Relaxed surfaces of ZrSbIr (F-43m)

Miller indices refer to the conventional cell with roughly a = 6.3 Å. A slab's termination, or an adsorbate's site, needn't be the most stable one. Unless it was free, the lattice is the bulk crystal's, which may come from another functional.

A (111) slab (4 Ir, 4 Sb and 4 Zr atoms), relaxed in r2SCAN with the first 6 atoms held:
12
Lattice="4.4759 0 0 -2.2379 3.8762 0 0 0 27.7909" pbc="T T F"
Sb 2.238 1.292 11.155
Ir 0 0 12.068
Zr 0 2.584 12.982
Sb 0 0 14.809
Ir 0 2.584 15.723
Zr 2.238 1.292 16.636
Sb 0 2.584 7.654
Ir 2.238 1.292 8.461
Zr 0 0 9.311
Sb 0 2.584 18.486
Ir 2.238 1.292 19.371
Zr 0 0 20.203

A (110) slab (7 Ir, 7 Sb and 7 Zr atoms), relaxed in r2SCAN:
21
Lattice="4.4759 0 0 0 6.3299 0 0 0 28.4277" pbc="T T F"
Sb 0 3.271 7.32
Zr 0 0.036 7.598
Ir 2.238 1.555 7.701
Zr 2.238 3.129 9.69
Ir 0 4.782 9.742
Sb 2.238 6.277 9.778
Ir 2.238 1.564 11.983
Sb 0 3.153 11.966
Zr 0 6.322 11.987
Zr 2.238 3.151 14.214
Ir 0 4.734 14.214
Sb 2.238 6.312 14.214
Ir 2.238 1.564 16.445
Zr 0 6.322 16.441
Sb 0 3.153 16.461
Sb 2.238 6.277 18.65
Zr 2.238 3.129 18.737
Ir 0 4.782 18.686
Ir 2.238 1.555 20.727
Zr 0 0.036 20.829
Sb 0 3.271 21.108

A (331) slab (10 Ir, 10 Sb and 10 Zr atoms), relaxed in r2SCAN with the first 12 atoms held:
30
Lattice="4.4759 0 0 2.2379 9.755 0 0 0 28.7956" pbc="T T F"
Sb 4.476 4.107 11.857
Ir 2.238 2.567 12.22
Zr 4.476 1.027 12.583
Sb 2.238 7.701 13.309
Ir 4.476 6.161 13.672
Zr 2.238 4.621 14.035
Sb 2.238 1.54 14.761
Ir 0 0 15.124
Zr 4.476 8.215 15.487
Sb 4.476 5.134 16.213
Ir 2.238 3.594 16.576
Zr 4.476 2.054 16.939
Sb 4.476 2.93 7.614
Ir 2.238 1.504 8.074
Zr 2.238 9.676 8.319
Sb 2.238 6.677 8.827
Ir 4.476 5.083 9.33
Zr 2.238 3.603 9.65
Sb 2.238 0.469 10.473
Ir 2.238 8.736 10.767
Zr 4.476 7.14 11.085
Sb 2.238 8.728 17.689
Ir 4.476 7.232 18.021
Zr 2.238 5.649 18.41
Sb 2.238 2.48 19.085
Ir 4.476 1.024 19.482
Zr 4.476 9.2 19.877
Ir 2.238 4.537 20.712
Sb 4.476 6.265 20.723
Zr 4.476 3.136 21.122

A (100) slab (10 Ir, 10 Sb and 10 Zr atoms), relaxed in r2SCAN:
30
Lattice="6.3299 0 0 0 6.3299 0 0 0 30.8247" pbc="T T F"
Ir 1.582 4.747 7.907
Sb 3.283 0.118 8.974
Sb 6.212 3.047 8.974
Zr 3.133 3.197 9.15
Zr 0.032 6.298 9.15
Ir 1.582 1.582 10.7
Ir 4.747 4.747 10.701
Zr 0.002 3.166 12.226
Zr 3.163 6.328 12.226
Sb 6.326 0.004 12.267
Sb 3.169 3.161 12.267
Ir 4.747 1.582 13.827
Ir 1.582 4.747 13.828
Zr 0.001 0 15.412
Sb 3.165 0 15.412
Sb 0 3.165 15.412
Zr 3.164 3.165 15.412
Ir 1.582 1.582 16.997
Ir 4.747 4.747 16.997
Zr 3.163 0.002 18.599
Zr 0.002 3.163 18.599
Sb 3.169 3.169 18.557
Sb 6.326 6.326 18.557
Ir 4.747 1.582 20.124
Ir 1.582 4.747 20.124
Zr 0.032 0.032 21.674
Zr 3.133 3.133 21.674
Sb 6.212 3.283 21.85
Sb 3.283 6.212 21.85
Ir 1.582 1.582 22.918
